Relaxed surfaces of Ho5Tl4 (P63/mcm)

Miller indices refer to the conventional cell with roughly a = 9.1 Å, c = 6.6 Å. A slab's termination, or an adsorbate's site, needn't be the most stable one. Unless it was free, the lattice is the bulk crystal's, which may come from another functional.

A (10-10) slab (20 Ho and 16 Tl atoms), relaxed in PBEsol with the first 12 atoms held:
36
Lattice="6.5439 0 0 0 9.1354 0 0 0 28.8737" pbc="T T F"
Tl 4.908 1.151 13.292
Ho 1.636 1.924 13.292
Tl 0 4.568 13.292
Tl 3.272 4.568 13.292
Ho 4.908 7.211 13.292
Tl 1.636 7.984 13.292
Ho 4.908 3.246 15.582
Ho 1.636 5.889 15.582
Ho 0 0 15.929
Ho 3.272 0 15.929
Tl 1.636 2.86 16.251
Tl 4.908 6.276 16.251
Ho 1.636 1.264 7.731
Ho 4.908 7.871 7.731
Ho 0 4.568 8.139
Ho 3.272 4.568 8.139
Tl 4.908 1.761 8.192
Tl 1.636 7.374 8.192
Tl 1.636 2.852 10.351
Tl 4.908 6.283 10.351
Ho 0 0 10.598
Ho 3.272 0 10.598
Ho 4.908 3.248 10.984
Ho 1.636 5.887 10.984
Tl 4.908 1.707 18.267
Tl 1.636 7.428 18.267
Ho 0 4.568 18.589
Ho 3.272 4.568 18.589
Ho 1.636 1.292 18.886
Ho 4.908 7.843 18.886
Ho 4.908 2.756 21.145
Ho 1.636 6.379 21.145
Tl 1.636 3.276 21.171
Tl 4.908 5.86 21.171
Tl 0 0 21.42
Tl 3.272 0 21.42

A (10-10) slab (20 Ho and 16 Tl atoms), relaxed in PBEsol:
36
Lattice="6.5439 0 0 0 9.1354 0 0 0 29.1686" pbc="T T F"
Tl 1.636 2.762 7.705
Tl 4.908 6.373 7.705
Ho 0 0 8.146
Ho 3.272 0 8.146
Ho 4.908 3.258 8.128
Ho 1.636 5.878 8.128
Tl 0 4.568 10.437
Tl 3.272 4.568 10.437
Tl 4.908 1.206 10.644
Tl 1.636 7.929 10.644
Ho 1.636 1.908 10.691
Ho 4.908 7.228 10.691
Ho 4.908 3.342 12.855
Ho 1.636 5.794 12.855
Ho 0 0 13.27
Ho 3.272 0 13.27
Tl 1.636 2.822 13.642
Tl 4.908 6.313 13.642
Tl 4.908 1.746 15.527
Tl 1.636 7.39 15.527
Ho 0 4.568 15.899
Ho 3.272 4.568 15.899
Ho 1.636 1.226 16.313
Ho 4.908 7.909 16.313
Ho 4.908 2.66 18.477
Tl 1.636 3.361 18.524
Tl 4.908 5.774 18.524
Ho 1.636 6.475 18.477
Tl 0 0 18.731
Tl 3.272 0 18.731
Ho 1.636 1.31 21.041
Ho 0 4.568 21.023
Ho 3.272 4.568 21.023
Ho 4.908 7.825 21.041
Tl 4.908 1.805 21.464
Tl 1.636 7.33 21.464

A (0001) slab (40 Ho and 32 Tl atoms), relaxed in PBEsol:
72
Lattice="9.1354 0 0 0 15.823 0 0 0 28.4279" pbc="T T F"
Tl 4.481 7.813 7.805
Ho 4.512 2.622 7.854
Ho 0.048 10.572 7.883
Tl 5.732 0.114 9.194
Tl 1.725 2.825 9.239
Tl 1.674 12.79 9.212
Ho 7.825 2.375 9.325
Tl 6.159 4.958 9.276
Tl 1.124 7.957 9.321
Tl 6.386 10.931 9.328
Ho 2.674 15.699 9.318
Ho 7.849 13.676 9.376
Ho 3.079 5.558 9.482
Ho 7.149 7.905 9.482
Ho 3.334 10.208 9.481
Tl 0.075 0.157 10.809
Ho 9.051 5.298 10.83
Ho 4.602 13.193 10.764
Ho 4.587 2.641 11.012
Tl 4.494 7.83 11.041
Ho 0.001 10.527 11.026
Tl 7.445 2.969 12.517
Tl 7.392 12.838 12.481
Ho 1.287 13.569 12.457
Tl 3.418 15.807 12.504
Ho 6.522 15.791 12.507
Ho 1.35 2.359 12.578
Tl 2.864 4.989 12.616
Tl 7.988 7.913 12.616
Tl 2.848 10.89 12.631
Ho 5.912 5.636 12.695
Ho 1.916 7.922 12.705
Ho 5.839 10.155 12.672
Tl 0.023 0.027 14.092
Ho 4.561 13.158 14.139
Ho 4.58 2.612 14.238
Ho 9.124 5.3 14.19
Tl 4.545 7.884 14.336
Ho 0.006 10.577 14.288
Ho 7.791 2.275 15.733
Ho 2.652 15.812 15.723
Tl 5.715 -0.001 15.812
Tl 1.704 2.923 15.812
Tl 1.72 12.844 15.797
Ho 7.864 13.58 15.756
Tl 6.258 4.943 15.911
Ho 3.218 5.552 15.85
Tl 1.15 7.927 15.923
Ho 7.181 7.943 15.921
Tl 6.311 10.896 15.947
Ho 3.281 10.166 15.971
Tl 0.074 0.081 17.387
Ho 9.116 5.27 17.416
Ho 4.567 13.208 17.402
Ho 4.652 2.614 17.598
Tl 4.493 7.755 17.619
Ho 9.101 10.541 17.664
Ho 6.554 0.007 18.945
Ho 1.488 2.353 18.946
Ho 1.233 13.526 18.947
Ho 5.878 5.537 19.103
Ho 1.893 8.035 19.11
Ho 5.854 10.058 19.052
Tl 7.317 12.803 19.099
Tl 3.444 15.778 19.107
Tl 7.544 2.954 19.152
Tl 2.843 5.087 19.189
Tl 7.971 7.798 19.234
Tl 2.894 10.944 19.216
Ho 4.52 13.163 20.545
Tl 0.086 0.098 20.623
Ho 0.056 5.29 20.574

A (10-11) slab (60 Ho and 48 Tl atoms), relaxed in PBEsol with the first 46 atoms held:
108
Lattice="11.2374 0 0 3.8108 16.6934 0 0 0 30.4675" pbc="T T F"
Tl 7.541 1.485 12.087
Tl 3.827 9.832 12.087
Ho 5.838 4.044 12.514
Ho 13.362 12.391 12.514
Tl 3.811 1.695 12.713
Tl 11.335 10.042 12.713
Ho 9.308 7.693 12.911
Ho 5.594 16.04 12.911
Tl 11.318 1.905 13.338
Tl 7.605 10.252 13.338
Ho 5.716 7.542 13.553
Ho 13.24 15.889 13.553
Tl 3.375 5.24 13.973
Ho 2.125 8.051 13.973
Tl 10.899 13.587 13.973
Ho 9.649 16.397 13.973
Ho 11.335 5.043 14.393
Ho 7.622 13.389 14.393
Tl 8.057 5.454 14.609
Tl 4.344 13.801 14.609
Ho 8.818 2.476 15.035
Ho 5.105 10.823 15.035
Tl 5.716 2.543 15.234
Tl 13.24 10.89 15.234
Ho 2.614 2.61 15.432
Ho 10.138 10.956 15.432
Tl 10.899 7.979 15.859
Tl 7.186 16.325 15.859
Ho 0.097 0.043 16.074
Ho 7.622 8.39 16.074
Ho 5.594 5.382 16.494
Tl 4.344 8.192 16.494
Ho 13.118 13.729 16.494
Tl 11.868 16.539 16.494
Ho 2.003 5.89 16.915
Ho 9.527 14.237 16.915
Tl 11.351 3.181 17.13
Tl 7.638 11.527 17.13
Ho 9.649 5.739 17.556
Ho 5.935 14.086 17.556
Tl 7.622 3.391 17.755
Tl 3.908 11.737 17.755
Ho 5.594 1.042 17.954
Ho 13.118 9.389 17.954
Tl 3.892 3.601 18.38
Tl 11.416 11.948 18.38
Tl 10.199 0.841 7.369
Ho 13.226 14.632 8.159
Ho 5.733 6.34 8.299
Tl 7.293 0.13 8.496
Ho 9.309 14.049 8.613
Ho 1.798 5.673 8.659
Tl 3.767 8.612 8.695
Tl 10.591 3.721 8.894
Tl 6.883 12.172 9.004
Tl 1.891 1.652 9.102
Tl 9.382 9.932 9.08
Ho 5.737 15.137 9.091
Ho 9.57 6.712 9.192
Ho 7.475 3.116 9.288
Ho 3.693 11.633 9.345
Tl 4.3 3.886 9.472
Tl 11.769 12.219 9.45
Ho 12.291 9.183 9.949
Ho 4.747 0.837 9.961
Ho 6.546 9.292 10.356
Ho 10.31 0.966 10.507
Tl 7.133 6.291 10.92
Tl 3.381 14.637 10.9
Ho 3.741 6.665 11.096
Ho 11.266 15.044 11.059
Tl 7.985 14.799 11.382
Ho 1.823 3.667 11.517
Tl 11.743 6.488 11.458
Ho 9.341 11.991 11.486
Ho 9.37 4.187 11.875
Ho 5.654 12.498 11.9
Ho 2.065 0.935 18.568
Ho 9.586 9.246 18.593
Ho 9.615 1.441 18.981
Tl 7.213 6.945 19.009
Ho 5.896 9.766 18.95
Tl 3.545 15.328 19.086
Ho 3.978 6.768 19.372
Ho 11.501 15.082 19.409
Tl 11.823 7.142 19.547
Tl 8.149 15.489 19.568
Ho 8.646 12.467 19.96
Ho 1.173 4.141 20.112
Ho 6.665 4.25 20.518
Ho 2.972 12.595 20.507
Tl 7.187 1.214 21.017
Tl 3.419 9.547 20.996
Ho 4.026 1.8 21.122
Ho 11.482 10.317 21.179
Ho 9.387 6.72 21.276
Tl 9.575 3.501 21.388
Tl 5.828 11.78 21.365
Ho 5.793 14.989 21.377
Tl 0.836 1.261 21.463
Tl 8.365 9.712 21.573
Tl 3.952 4.821 21.773
Ho 5.921 7.76 21.809
Ho 13.458 16.077 21.855
Tl 11.664 13.303 21.972
Ho 1.986 7.093 22.169
Ho 9.541 15.494 22.308
Tl 8.757 12.592 23.099

A (11-22) slab (40 Ho and 32 Tl atoms), relaxed in PBEsol with the first 36 atoms held:
72
Lattice="11.2374 0 0 0 15.823 0 0 0 24.6387" pbc="T T F"
Tl 3.827 7.912 10.33
Ho 9.308 5.622 10.429
Ho 9.308 10.201 10.429
Tl 3.375 2.959 10.654
Tl 3.375 12.864 10.654
Ho 8.818 0 10.78
Tl 5.716 0 10.989
Ho 0.097 2.637 10.989
Ho 5.716 5.274 10.989
Tl 0.097 7.912 10.989
Ho 5.716 10.549 10.989
Ho 0.097 13.186 10.989
Ho 2.614 0 11.199
Tl 8.057 2.959 11.325
Tl 8.057 12.864 11.325
Ho 2.125 5.622 11.55
Ho 2.125 10.201 11.55
Tl 7.605 7.912 11.649
Tl 0.114 0 12.99
Ho 5.594 2.289 13.089
Ho 5.594 13.534 13.089
Tl 10.899 4.953 13.314
Tl 10.899 10.87 13.314
Ho 5.105 7.912 13.44
Tl 7.622 0 13.649
Ho 2.003 2.637 13.649
Ho 7.622 5.274 13.649
Tl 2.003 7.912 13.649
Ho 7.622 10.549 13.649
Ho 2.003 13.186 13.649
Ho 10.138 7.912 13.859
Tl 4.344 4.953 13.985
Tl 4.344 10.87 13.985
Ho 9.649 2.289 14.21
Ho 9.649 13.534 14.21
Tl 3.892 0 14.309
Tl 4.371 0 7.595
Tl 7.582 0 7.883
Ho 2.035 2.001 8.034
Ho 2.035 13.822 8.034
Tl 7.099 4.952 8.149
Tl 7.099 10.871 8.149
Tl 9.47 7.912 8.162
Ho 9.356 2.688 8.301
Ho 1.362 7.912 8.297
Ho 9.356 13.135 8.301
Ho 3.746 5.233 8.392
Ho 3.746 10.59 8.392
Tl 0.635 4.822 8.627
Tl 0.635 11.001 8.627
Ho 6.412 7.912 8.684
Tl 11.205 0 8.92
Ho 5.864 2.317 8.925
Ho 5.864 13.506 8.925
Ho 1.855 5.595 15.713
Tl 7.752 7.912 15.719
Ho 1.855 10.228 15.713
Ho 1.307 0 15.954
Tl 7.084 3.089 16.012
Tl 7.084 12.734 16.012
Ho 3.973 2.678 16.246
Ho 3.973 13.145 16.246
Ho 6.357 0 16.341
Ho 9.6 5.224 16.338
Ho 9.6 10.599 16.338
Tl 9.486 0 16.476
Tl 0.62 2.96 16.489
Tl 0.62 12.863 16.489
Ho 5.684 5.91 16.604
Ho 5.684 9.913 16.604
Tl 0.137 7.912 16.756
Tl 3.348 7.912 17.044

A (10-12) slab (40 Ho and 32 Tl atoms), relaxed in PBEsol:
72
Lattice="9.1354 0 0 0 17.1228 0 0 0 27.4344" pbc="T T F"
Tl 5.424 0.655 7.857
Ho 2.247 0.561 7.968
Tl 8.47 1.894 8.162
Ho 4.673 3.638 8.167
Ho 0.173 11.67 8.399
Tl 2.84 9.399 8.547
Tl 1.69 14.653 8.794
Ho 7.942 15.944 8.772
Ho 5.529 7.629 8.885
Tl 2.718 6.269 8.967
Tl 6.525 13.178 9.423
Tl 7.307 4.886 9.455
Ho 3.478 12.221 9.475
Ho 1.092 3.816 9.859
Ho 4.565 15.624 9.944
Ho 0.014 7.462 9.953
Tl 3.494 1.811 10.495
Ho 6.582 1.999 10.693
Ho 6.928 10.454 10.792
Tl 1.036 10.405 11.001
Ho 4.626 4.989 11.109
Ho 0.056 13.435 11.195
Ho 1.322 16.84 11.227
Ho 3.377 8.466 11.703
Tl 7.477 16.358 11.842
Tl 6.347 7.637 11.87
Tl 4.293 11.338 12.209
Tl 9.1 2.192 12.315
Tl 1.766 5.893 12.345
Tl 2.848 14.381 12.574
Ho 6.008 13.898 12.717
Ho 7.967 5.085 12.799
Ho 4.475 0.025 13.118
Ho 9.043 8.553 13.239
Ho 2.714 3.129 13.419
Tl 5.761 3.116 13.737
Tl 7.942 11.698 13.698
Ho 1.854 11.685 14.016
Ho 4.66 6.26 14.195
Ho 0.092 14.788 14.317
Ho 5.737 9.729 14.635
Ho 7.695 0.916 14.717
Tl 1.72 0.433 14.86
Tl 2.802 8.921 15.089
Tl 4.603 12.622 15.119
Tl 0.274 3.476 15.225
Tl 7.356 7.177 15.564
Tl 6.226 15.578 15.592
Ho 1.19 6.348 15.731
Ho 4.511 1.378 16.239
Ho 3.246 15.097 16.207
Ho 9.077 9.825 16.326
Tl 3.532 4.408 16.434
Ho 6.775 4.36 16.643
Ho 7.121 12.815 16.742
Tl 1.073 13.003 16.94
Ho 4.553 7.352 17.481
Ho 0.002 16.313 17.49
Ho 3.475 10.998 17.575
Tl 7.178 1.636 18.012
Ho 1.09 2.593 17.959
Tl 6.396 9.928 17.98
Ho 8.174 7.185 18.549
Tl 1.85 8.545 18.467
Tl 2.878 0.161 18.64
Ho 5.761 15.993 18.663
Tl 1.728 5.414 18.887
Ho 4.395 3.143 19.036
Ho 9.03 11.176 19.268
Tl 5.233 12.92 19.272
Ho 2.32 14.253 19.466
Tl 8.279 14.159 19.577

A (30-34) slab (80 Ho and 64 Tl atoms), relaxed in PBEsol with the first 72 atoms held:
144
Lattice="9.1354 0 0 0 37.2408 0 0 0 25.4381" pbc="T T F"
Ho 7.814 2.367 10.45
Tl 7.427 8.551 10.464
Ho 1.322 20.987 10.45
Tl 1.708 27.171 10.464
Tl 0 5.175 10.634
Ho 0 11.381 10.634
Tl 1.151 14.485 10.634
Ho 7.211 14.485 10.634
Ho 0 17.588 10.634
Tl 0 23.795 10.634
Ho 0 30.002 10.634
Ho 1.924 33.105 10.634
Tl 7.984 33.105 10.634
Ho 0 36.209 10.634
Tl 1.708 1.798 10.803
Ho 1.322 7.982 10.817
Tl 7.427 20.418 10.803
Ho 7.814 26.603 10.817
Ho 3.246 12.539 11.841
Ho 5.889 31.16 11.841
Tl 6.276 0.103 11.855
Tl 2.86 18.724 11.855
Ho 4.568 2.934 12.024
Tl 3.416 6.037 12.024
Ho 6.492 6.037 12.024
Ho 4.568 9.14 12.024
Tl 4.568 15.347 12.024
Ho 4.568 21.554 12.024
Ho 2.644 24.657 12.024
Tl 5.719 24.657 12.024
Ho 4.568 27.761 12.024
Tl 4.568 33.968 12.024
Tl 6.276 11.971 12.193
Ho 5.889 18.155 12.207
Tl 2.86 30.591 12.193
Ho 3.246 36.775 12.207
Ho 1.322 4.092 13.231
Tl 1.708 10.276 13.245
Ho 7.814 22.712 13.231
Tl 7.427 28.896 13.245
Ho 0 0.693 13.414
Tl 0 6.899 13.414
Ho 0 13.106 13.414
Ho 1.924 16.21 13.414
Tl 7.984 16.21 13.414
Ho 0 19.313 13.414
Tl 0 25.52 13.414
Ho 0 31.727 13.414
Tl 1.151 34.83 13.414
Ho 7.211 34.83 13.414
Tl 7.427 3.523 13.584
Ho 7.814 9.707 13.598
Tl 1.708 22.143 13.584
Ho 1.322 28.328 13.598
Tl 2.86 1.828 14.635
Ho 5.889 14.264 14.621
Tl 6.276 20.448 14.635
Ho 3.246 32.885 14.621
Ho 4.568 4.658 14.804
Ho 2.644 7.762 14.804
Tl 5.719 7.762 14.804
Ho 4.568 10.865 14.804
Tl 4.568 17.072 14.804
Ho 4.568 23.279 14.804
Tl 3.416 26.382 14.804
Ho 6.492 26.382 14.804
Ho 4.568 29.486 14.804
Tl 4.568 35.692 14.804
Ho 5.889 1.259 14.988
Tl 2.86 13.696 14.974
Ho 3.246 19.88 14.988
Tl 6.276 32.316 14.974
Tl 8.985 3.67 7.739
Tl 0.15 22.29 7.739
Tl 1.502 6.777 7.828
Tl 7.634 25.397 7.828
Ho 1.201 0.881 7.918
Tl 8.264 12.687 7.921
Ho 7.934 19.502 7.918
Tl 0.871 31.308 7.921
Ho 0.11 9.594 7.962
Ho 9.058 15.698 7.953
Ho 9.025 28.215 7.962
Ho 0.078 34.318 7.953
Ho 7.637 6.397 8.204
Ho 2.297 12.924 8.201
Tl 5.259 14.095 8.202
Ho 1.498 25.018 8.204
Ho 6.839 31.544 8.201
Tl 3.876 32.715 8.202
Tl 1.705 18.555 8.255
Tl 7.431 37.176 8.255
Tl 6.374 17.068 8.983
Tl 2.761 35.689 8.983
Ho 4.635 1.113 9.141
Ho 4.5 19.733 9.141
Ho 2.6 4.231 9.17
Ho 4.398 7.359 9.19
Ho 5.827 11.089 9.187
Ho 6.536 22.852 9.17
Ho 4.737 25.979 9.19
Ho 3.308 29.709 9.187
Tl 5.65 4.317 9.262
Tl 2.899 10.189 9.338
Tl 3.486 22.937 9.262
Tl 6.236 28.809 9.338
Ho 3.385 16.305 9.384
Ho 5.75 34.926 9.384
Ho 7.953 5.941 16.054
Tl 7.467 12.058 16.1
Ho 1.182 24.562 16.054
Tl 1.668 30.678 16.1
Ho 8.966 14.887 16.248
Tl 1.082 17.93 16.176
Ho 0.169 33.508 16.248
Tl 8.054 36.55 16.176
Ho 9.068 2.514 16.297
Ho 1.259 11.158 16.252
Ho 7.168 18.015 16.269
Ho 0.067 21.134 16.297
Ho 7.876 29.778 16.252
Ho 1.968 36.636 16.269
Tl 1.807 5.178 16.455
Tl 7.329 23.799 16.455
Tl 6.272 3.691 17.183
Tl 0.691 8.152 17.236
Ho 6.864 9.322 17.237
Ho 3.069 15.849 17.235
Tl 2.863 22.312 17.183
Tl 8.444 26.772 17.236
Ho 2.271 27.943 17.237
Ho 6.066 34.47 17.235
Ho 3.367 2.745 17.52
Ho 4.49 6.549 17.485
Tl 3.697 9.559 17.517
Ho 4.678 12.652 17.476
Ho 5.769 21.365 17.52
Ho 4.645 25.169 17.485
Tl 5.439 28.179 17.517
Ho 4.458 31.273 17.476
Tl 6.069 15.47 17.61
Tl 3.066 34.09 17.61
Tl 4.418 18.577 17.699
Tl 4.718 37.197 17.699

A (11-21) slab (30 Ho and 24 Tl atoms), relaxed in PBEsol with the first 18 atoms held:
54
Lattice="11.2374 0 0 0.0974 11.237 0 0 0 26.0826" pbc="T T F"
Ho 10.723 7.407 11.416
Ho 7.5 10.659 11.416
Ho 3.811 0.064 11.563
Ho 0.097 3.81 11.563
Tl 7.622 7.556 11.563
Ho 7.743 4.453 11.71
Ho 4.52 7.704 11.71
Ho 0.219 0.217 12.204
Tl 8.994 1.942 12.971
Tl 2.019 8.976 12.971
Ho 5.716 1.953 13.436
Tl 2.439 2.418 13.444
Tl 5.28 5.235 13.428
Ho 2.003 5.699 13.436
Tl 9.527 9.445 13.436
Tl 9.963 5.711 13.9
Tl 5.797 9.913 13.9
Ho 7.5 7.435 14.667
Tl 4.163 4.127 7.142
Ho 7.055 3.448 7.87
Ho 3.509 7.025 7.87
Ho 11.162 7.338 8.001
Ho 7.435 11.098 8.001
Ho 4.103 1.177 8.121
Ho 1.212 4.093 8.121
Ho 7.702 7.636 8.58
Tl 9.514 4.996 9.097
Tl 5.079 9.47 9.097
Tl 9.905 9.82 9.458
Tl 5.688 5.639 9.567
Tl 1.524 1.511 9.698
Ho 9.546 1.77 9.665
Ho 1.853 9.53 9.665
Tl 6.188 1.942 10.288
Tl 1.996 6.171 10.288
Ho 3.71 3.678 10.853
Ho 11.249 3.224 15.211
Ho 3.322 11.221 15.211
Tl 0.127 0.126 15.275
Ho 7.638 3.757 15.36
Ho 3.823 7.606 15.36
Ho 8.265 0.14 15.511
Ho 0.212 8.263 15.511
Ho 3.917 3.883 15.95
Tl 5.731 1.423 16.572
Tl 1.473 5.719 16.572
Tl 6.117 6.064 16.966
Ho 9.581 5.761 17.122
Ho 5.844 9.53 17.122
Tl 8.868 8.791 17.2
Tl 1.856 1.84 17.465
Tl 9.464 2.333 17.562
Tl 2.415 9.443 17.562
Ho 10.945 10.85 18.191

A (21-32) slab (50 Ho and 40 Tl atoms), relaxed in PBEsol:
90
Lattice="11.2374 0 0 3.6159 19.0676 0 0 0 25.8386" pbc="T T F"
Tl 6.895 14.458 7.781
Tl 9.851 0.51 8.022
Ho 1.977 0.867 7.99
Ho 3.776 10.194 7.964
Tl 5.125 3.879 8.126
Ho 3.657 6.665 8.069
Tl 1.933 4.094 8.245
Tl 5.099 0.744 8.307
Ho 6.981 11.387 8.291
Ho 4.083 13.738 8.63
Tl 6.153 8.404 8.691
Ho 9.801 14.142 8.799
Ho 7.511 17.173 8.96
Ho 9.353 8.146 9.107
Tl 12.578 8.613 9.102
Ho 11.135 17.697 9.091
Ho 7.549 2.321 9.291
Tl 9.261 4.929 9.276
Tl 9.56 11.285 9.838
Ho 12.794 11.676 9.857
Tl 12.658 14.916 9.862
Ho 14.525 17.419 9.9
Ho 11.228 2.364 10.04
Ho 6.594 5.928 10.498
Ho 11.783 5.972 10.51
Ho 3.41 2.556 10.58
Tl 4.864 11.613 10.616
Tl 5.579 15.57 10.698
Tl 3.582 5.555 10.884
Ho 3.77 8.756 11.145
Tl 5.746 19.013 11.056
Tl 9.046 15.866 11.273
Tl 8.918 0.495 11.43
Ho 7.368 13.222 11.413
Ho 5.655 0.083 11.488
Ho 7.307 9.473 11.467
Ho 10.93 9.533 11.91
Ho 10.953 13.259 11.998
Tl 5.981 3.312 12.134
Ho 9.196 3.681 12.164
Tl 9.13 6.967 12.203
Ho 3.322 13.948 12.313
Ho 11.684 16.784 12.554
Tl 1.229 3.758 12.77
Tl 1.71 7.421 12.919
Tl 3.518 16.955 12.919
Tl 2.192 11.085 13.068
Ho 6.59 17.126 13.284
Ho 11.336 0.895 13.526
Tl 5.528 7.875 13.636
Ho 5.462 11.161 13.674
Tl 8.677 11.531 13.704
Ho 3.706 1.583 13.84
Ho 3.729 5.31 13.929
Ho 7.29 1.621 14.425
Ho 7.352 5.37 14.371
Tl 5.74 14.348 14.409
Ho 9.003 14.759 14.35
Tl 9.229 18.044 14.566
Ho 10.889 6.086 14.693
Tl 12.528 14.897 14.783
Tl 11.076 9.288 14.954
Tl 12.696 18.34 15.14
Tl 9.794 3.23 15.222
Ho 2.876 8.87 15.329
Ho 8.064 8.915 15.341
Ho 11.248 12.287 15.259
Ho 3.431 12.478 15.799
Ho 3.749 16.491 15.938
Ho 1.864 3.166 15.982
Tl 5.099 3.557 16.001
Tl 5.616 18.994 15.977
Ho 7.109 12.521 16.548
Tl 5.397 9.914 16.562
Tl 2.08 6.229 16.736
Ho 5.305 6.697 16.732
Ho 7.139 16.213 16.747
Ho 10.763 16.738 16.879
Ho 4.857 0.7 17.04
Tl 8.505 6.439 17.147
Ho 10.575 1.105 17.209
Ho 7.677 3.456 17.548
Tl 9.559 14.099 17.532
Tl 12.725 10.749 17.593
Tl 9.533 10.964 17.713
Ho 11.001 8.177 17.769
Ho 12.681 13.975 17.849
Tl 4.807 14.333 17.817
Ho 10.882 4.648 17.875
Tl 7.763 0.385 18.058

A (21-31) slab (40 Ho and 32 Tl atoms), relaxed in PBEsol with the first 29 atoms held:
72
Lattice="11.2374 0 0 3.9082 15.475 0 0 0 25.882" pbc="T T F"
Ho 9.429 3.224 11.296
Tl 1.469 2.771 11.401
Ho 11.554 13.082 11.428
Ho 10.723 8.964 11.643
Tl 6.152 3.348 11.744
Tl 7.622 9.144 11.75
Tl 9.091 14.941 11.755
Ho 4.52 9.324 11.857
Tl 9.865 0.042 12.098
Ho 3.689 5.206 12.071
Ho 5.814 15.065 12.203
Ho 7.743 6.169 12.644
Ho 11.335 5.51 12.656
Tl 13.257 10.863 12.772
Tl 9.527 11.43 13.11
Tl 5.797 11.997 13.447
Ho 7.402 1.216 13.575
Ho 3.811 1.876 13.563
Ho 2.003 7.796 14.016
Ho 11.457 2.179 14.148
Tl 5.28 7.343 14.121
Ho 14.534 13.536 14.362
Tl 8.994 4.038 14.475
Tl 9.963 7.92 14.464
Tl 11.432 13.716 14.469
Ho 8.331 13.896 14.577
Tl 2.439 4.614 14.818
Ho 7.5 9.778 14.791
Ho 5.716 4.162 14.923
Tl 1.809 2.276 7.884
Tl 9.542 3.021 8.14
Ho 3.603 7.637 8.295
Ho 11.231 8.144 8.313
Tl 3.88 4.589 8.402
Ho 7.747 8.754 8.776
Tl 12.867 13.808 8.835
Ho 9.522 13.972 8.762
Ho 6.892 4.401 8.946
Tl 5.147 10.359 8.985
Tl 6.423 14.427 9.131
Ho 12.075 4.909 9.236
Tl 10.045 10.911 9.197
Ho 11.075 0.568 9.359
Ho 13.161 10.518 9.519
Ho 7.569 0.98 9.86
Ho 4.098 1.78 9.941
Tl 9.368 6.266 9.958
Tl 5.79 6.888 10.272
Tl 1.985 7.446 10.828
Ho 7.511 12.055 10.751
Ho 3.995 12.761 10.75
Ho 11.526 10.836 15.447
Tl 5.83 15.433 15.435
Ho 3.788 10.069 15.474
Tl 9.412 0.5 15.951
Tl 5.794 1.147 16.281
Ho 7.589 6.376 16.33
Ho 11.149 5.579 16.363
Ho 5.909 12.286 16.713
Ho 3.864 6.595 16.887
Ho 3.166 2.658 17.032
Tl 12.561 8.404 17.004
Tl 9.013 11.977 17.026
Tl 13.883 12.463 17.223
Ho 8.315 2.999 17.274
Tl 6.066 8.905 17.323
Ho 9.518 8.89 17.431
Ho 11.319 14.133 17.431
Tl 11.374 2.658 17.551
Ho 7.794 14.75 17.878
Tl 5.688 4.372 18.033
Ho 4.195 15.088 17.975

A (21-30) slab (40 Ho and 32 Tl atoms), relaxed in PBEsol:
72
Lattice="6.5439 0 0 0 24.1701 0 0 0 27.3011" pbc="T T F"
Tl 3.495 0.174 8.032
Tl 4.753 16.141 8.111
Ho 4.917 8.316 8.185
Tl 4.915 11.318 8.518
Ho 4.984 2.806 8.588
Tl 1.724 3.067 8.814
Ho 3.313 18.937 8.812
Ho 6.492 18.787 8.855
Ho 1.616 10.577 9.038
Ho 4.962 22.002 9.378
Tl 4.949 5.628 9.611
Ho 1.711 6.051 9.556
Ho 6.502 13.799 9.702
Tl 1.612 21.518 9.673
Ho 3.313 13.716 9.782
Tl 1.692 16.478 9.992
Ho 1.196 0.368 10.076
Tl 0.076 8.457 10.657
Tl 3.258 8.526 10.68
Tl 4.742 0.647 10.937
Ho 4.911 16.651 11.112
Tl 4.941 19.77 11.501
Ho 3.272 3.393 11.61
Ho 0.008 3.477 11.554
Ho 4.975 11.008 11.653
Ho 1.677 19.191 11.844
Tl 1.624 11.845 11.871
Ho 3.247 22.485 12.451
Ho 4.913 6.69 12.594
Ho 6.51 22.379 12.624
Tl 4.952 13.972 12.657
Ho 1.605 14.799 12.707
Tl 1.653 6.064 12.786
Tl 1.623 1.031 13.055
Ho 1.662 9.14 13.288
Tl 6.543 17.297 13.649
Tl 3.271 17.231 13.652
Ho 4.934 1.218 14.013
Tl 4.895 9.327 14.246
Tl 4.925 4.295 14.515
Ho 4.877 19.73 14.594
Tl 1.68 20.557 14.644
Ho 1.641 3.669 14.707
Ho 3.238 12.15 14.677
Ho 6.519 12.043 14.85
Tl 4.896 22.683 15.431
Ho 4.949 15.338 15.457
Ho 1.703 23.521 15.648
Ho 3.279 6.882 15.747
Ho 0 6.965 15.691
Tl 1.669 14.758 15.8
Ho 1.639 17.878 16.189
Tl 1.47 9.711 16.364
Tl 6.53 1.833 16.622
Tl 3.348 1.902 16.644
Ho 4.468 9.991 17.225
Tl 4.964 18.051 17.309
Ho 0.041 20.813 17.52
Tl 4.884 13.011 17.628
Ho 3.23 20.73 17.599
Ho 4.983 4.308 17.746
Tl 1.677 4.731 17.69
Ho 1.69 12.527 17.923
Ho 4.888 23.952 18.263
Ho 3.22 15.741 18.446
Tl 4.996 7.292 18.487
Ho 0.041 15.592 18.489
Ho 1.712 7.552 18.713
Tl 1.643 23.211 18.783
Ho 1.645 2.043 19.116
Tl 1.481 18.387 19.19
Tl 0.223 10.184 19.269
